Relaxed point defects in Ti6V7C12 (R-3)

Each is one defect in a periodic cell, named by the atoms that it adds and removes. Nearby atoms may have rearranged, and its site needn't be the most stable one. Unless it was free, the lattice is the bulk crystal's, which may come from another functional.

One interstitial H atom (C24HTi12V14), relaxed in r2SCAN with the lattice free:
51
Lattice="5.3751 3.1033 9.7534 0 0 14.6302 0 -6.2067 -19.5069" pbc="T T T"
Ti 0.44 -4.481 -13.48
C 2.085 -4.045 -12.206
Ti 3.67 -3.591 -11.046
C 0.416 -4.523 -9.724
V 2.099 -4.066 -8.544
C 3.718 -3.591 -7.285
C 0.839 -2.882 -7.329
Ti 0.439 -4.481 -6.169
V 2.477 -2.361 -6.111
C 2.087 -4.043 -4.888
C 4.128 -1.906 -4.912
Ti 3.67 -3.591 -3.727
V 0.813 -2.884 -3.668
C 2.469 -2.384 -2.453
C 0.415 -4.523 -2.408
Ti 1.284 -1.238 -1.292
V 2.1 -4.063 -1.234
Ti 4.103 -1.865 -1.156
C 3.717 -3.59 0.029
C 0.838 -2.885 -0.012
C 2.92 -0.721 0.006
V 2.48 -2.361 1.209
V 4.571 -0.217 1.228
C 4.127 -1.907 2.402
C 1.259 -1.197 2.468
V 0.815 -2.886 3.643
V 2.907 -0.743 3.662
V 0.006 0 3.659
C 1.669 0.486 4.842
C 2.466 -2.382 4.865
C 4.548 -0.219 4.882
Ti 1.283 -1.239 6.027
V 3.286 0.959 6.105
Ti 4.103 -1.866 6.163
C 2.917 -0.72 7.324
C 4.971 1.419 7.279
V 4.573 -0.22 8.539
Ti 1.717 0.487 8.598
C 1.259 -1.197 9.783
C 3.299 0.94 9.759
V 2.91 -0.742 10.981
V 0.006 0 10.965
Ti 4.948 1.377 11.04
C 4.548 -0.222 12.2
C 1.669 0.487 12.156
V 3.287 0.962 13.415
H 0.006 0 14.627
C 4.97 1.419 14.595
Ti 1.717 0.488 15.916
C 3.302 0.941 17.077
Ti 4.947 1.378 18.351
